Relaxed crystal structures

PbLaRhTiO6 (R3), relaxed in r2SCAN:
{"group": "R3", "cell": {"a": 5.611, "c": 13.431}, "sites": [["La", "3a", 0, 0, 0.253], ["Pb", "3a", 0, 0, 0.7534], ["Ti", "3a", 0, 0, 0.0015], ["Rh", "3a", 0, 0, 0.5006], ["O", "9b", 0.5704, 0.0109, 0.25], ["O", "9b", 0.4456, 0.9927, 0.7491]]}

PbTiO3 (R-3), relaxed in r2SCAN:
{"group": "R-3", "cell": {"a": 5.164, "c": 21.253}, "sites": [["Pb", "6c", 0, 0, 0.1052], ["Ti", "6c", 0, 0, 0.3325], ["O", "18f", 0.3693, 0, 0.0505]]}

PbTi3O7 (R-3), relaxed in r2SCAN:
{"group": "R-3", "cell": {"a": 7.843, "c": 17.194}, "sites": [["Pb", "6c", 0, 0, 0.1476], ["Ti", "18f", 0.4172, 0.1403, -0.0099], ["O", "18f", 0.2591, 0.2117, 0.9371], ["O", "18f", 0.0974, 0.4678, 0.9425], ["O", "6c", 0, 0, 0.6098]]}

Pb7Ti3O7I12 (P-3), relaxed in r2SCAN:
{"group": "P-3", "cell": {"a": 7.894, "c": 36.684}, "sites": [["Pb", "2c", 0, 0, 0.0636], ["Ti", "6g", 0.4228, 0.1416, 0.9988], ["O", "6g", 0.2576, 0.2049, 0.9708], ["O", "6g", 0.0925, 0.4665, 0.9737], ["O", "2d", "1/3", "2/3", 0.025], ["I", "6g", 0.6639, -0.0001, 0.1448], ["Pb", "6g", 0.3321, 0, 0.1966], ["I", "2c", 0, 0, 0.2487], ["I", "2d", "1/3", "2/3", 0.2482], ["I", "2d", "1/3", "2/3", 0.7518], ["I", "6g", 0.6666, 0, 0.3471], ["Pb", "2c", 0, 0, 0.3989], ["Pb", "2d", "1/3", "2/3", 0.3989], ["Pb", "2d", "1/3", "2/3", 0.6011], ["I", "6g", 0.3333, 0, 0.4507]]}

NaPbIrI6 (P312), relaxed in r2SCAN:
{"group": "P312", "cell": {"a": 7.707, "c": 7.276}, "sites": [["Ir", "1a", 0, 0, 0], ["Pb", "1c", "1/3", "2/3", 0], ["Na", "1e", "2/3", "1/3", 0], ["I", "6l", 0.2837, 0.0034, 0.2217]]}

Pb2RuI6 (P-31m), relaxed in r2SCAN:
{"group": "P-31m", "cell": {"a": 7.763, "c": 7.22}, "sites": [["Ru", "1a", 0, 0, 0], ["Pb", "2c", "1/3", "2/3", 0], ["I", "6k", 0.2837, 0, 0.2279]]}

Pb19Ti6RuO14I36 (P3), relaxed in r2SCAN:
{"group": "P3", "cell": {"a": 7.888, "c": 51.173}, "sites": [["Pb", "1a", 0, 0, 0.0457], ["Pb", "1a", 0, 0, 0.9545], ["Ti", "3d", 0.4228, 0.1415, 0.9993], ["Ti", "3d", 0.5772, 0.8585, 0.0009], ["O", "3d", 0.2575, 0.2049, 0.9792], ["O", "3d", 0.7425, 0.795, 0.021], ["O", "3d", 0.0926, 0.4666, 0.9812], ["O", "3d", 0.9074, 0.5334, 0.019], ["O", "1b", "1/3", "2/3", 0.018], ["O", "1c", "2/3", "1/3", 0.9822], ["I", "3d", 0.6639, -0.0001, 0.104], ["Pb", "3d", 0.3321, 0, 0.1412], ["I", "1a", 0, 0, 0.1786], ["I", "1b", "1/3", "2/3", 0.1783], ["I", "1c", "2/3", "1/3", 0.1783], ["I", "3d", 0.6675, -0.0028, 0.2492], ["Pb", "1a", 0, 0, 0.2867], ["Pb", "1b", "1/3", "2/3", 0.2865], ["Pb", "1c", "2/3", "1/3", 0.2859], ["I", "3d", 0.3376, 0.0033, 0.3235], ["I", "3d", 0.6922, -0.0537, 0.3969], ["Ru", "1a", 0, 0, 0.4276], ["Pb", "1b", "1/3", "2/3", 0.4335], ["Pb", "1c", "2/3", "1/3", 0.4216], ["I", "3d", 0.3078, 0.0537, 0.4583], ["I", "3d", 0.6624, -0.0032, 0.5316], ["Pb", "1a", 0, 0, 0.5684], ["Pb", "1b", "1/3", "2/3", 0.5692], ["Pb", "1c", "2/3", "1/3", 0.5686], ["I", "3d", 0.3325, 0.0026, 0.6059], ["I", "3d", 0.6665, -0.0002, 0.6766], ["Pb", "1a", 0, 0, 0.7138], ["Pb", "1b", "1/3", "2/3", 0.7138], ["Pb", "1c", "2/3", "1/3", 0.7138], ["I", "3d", 0.3334, 0.0001, 0.7509], ["I", "1a", 0, 0, 0.8215], ["I", "1b", "1/3", "2/3", 0.8218], ["I", "1c", "2/3", "1/3", 0.8219], ["Pb", "3d", 0.6679, 0, 0.8589], ["I", "3d", 0.3361, 0.0001, 0.8961]]}

Pb4MgTi2WO12 (Pmm2), relaxed in r2SCAN:
{"group": "Pmm2", "cell": {"a": 5.654, "b": 7.887, "c": 5.739}, "sites": [["Pb", "2h", 0.5, 0.2536, 0.062], ["Pb", "2g", 0, 0.2539, 0.5857], ["Mg", "1a", 0, 0, 0.0361], ["W", "1c", 0.5, 0, 0.5191], ["Ti", "1b", 0, 0.5, 0.0561], ["Ti", "1d", 0.5, 0.5, 0.5428], ["O", "2g", 0, 0.2616, -0.0096], ["O", "2h", 0.5, 0.2481, 0.5075], ["O", "2e", 0.2697, 0, 0.2728], ["O", "2e", 0.2579, 0, 0.7466], ["O", "2f", 0.2595, 0.5, 0.2542], ["O", "2f", 0.2525, 0.5, 0.7472]]}

Pb2Ti4O9F2 (C2/m), relaxed in r2SCAN:
{"group": "C2/m", "cell": {"a": 14.774, "b": 3.818, "c": 10.789, "beta": 135.95}, "sites": [["Pb", "4i", 0.2561, 0, 0.8396], ["Ti", "4i", 0.9345, 0, 0.7745], ["Ti", "4i", 0.4255, 0, 0.5469], ["O", "2a", 0, 0, 0], ["F", "4i", 0.1507, 0, 0.936], ["O", "4i", 0.9223, 0, 0.5707], ["O", "4i", 0.4558, 0, 0.758], ["O", "4i", 0.6015, 0, 0.6632], ["O", "4i", 0.2325, 0, 0.3527]]}

PbLaRhTiO6 (Pc), relaxed in r2SCAN:
{"group": "Pn", "cell": {"a": 5.6, "b": 5.559, "c": 7.858, "beta": 90.09}, "sites": [["La", "2a", 0.993, 0.7763, 0.25], ["Pb", "2a", 0.0035, 0.7373, 0.7506], ["Ti", "2a", 0.4989, 0.7452, 0.0008], ["Rh", "2a", -0.0009, 0.2513, 0.0011], ["O", "2a", 0.0551, 0.2393, 0.2565], ["O", "2a", 0.7244, 0.0165, 0.034], ["O", "2a", 0.7699, 0.5324, 0.0382], ["O", "2a", 0.9273, 0.2523, 0.7456], ["O", "2a", 0.2835, 0.4763, 0.9646], ["O", "2a", 0.2356, 0.9774, 0.9696]]}

Pb3LaRhTi3O12 (R3), relaxed in r2SCAN:
{"group": "R3", "cell": {"a": 5.586, "c": 27.231}, "sites": [["Rh", "3a", 0, 0, 0.003], ["Ti", "3a", 0, 0, 0.2555], ["Ti", "3a", 0, 0, 0.5069], ["Ti", "3a", 0, 0, 0.7561], ["La", "3a", 0, 0, 0.3809], ["Pb", "3a", 0, 0, 0.1316], ["Pb", "3a", 0, 0, 0.6356], ["Pb", "3a", 0, 0, 0.8845], ["O", "9b", 0.4614, -0.007, 0.1249], ["O", "9b", 0.5497, 0.9886, 0.377], ["O", "9b", 0.4668, 0.01, 0.6273], ["O", "9b", 0.5306, -0.0021, 0.8756]]}
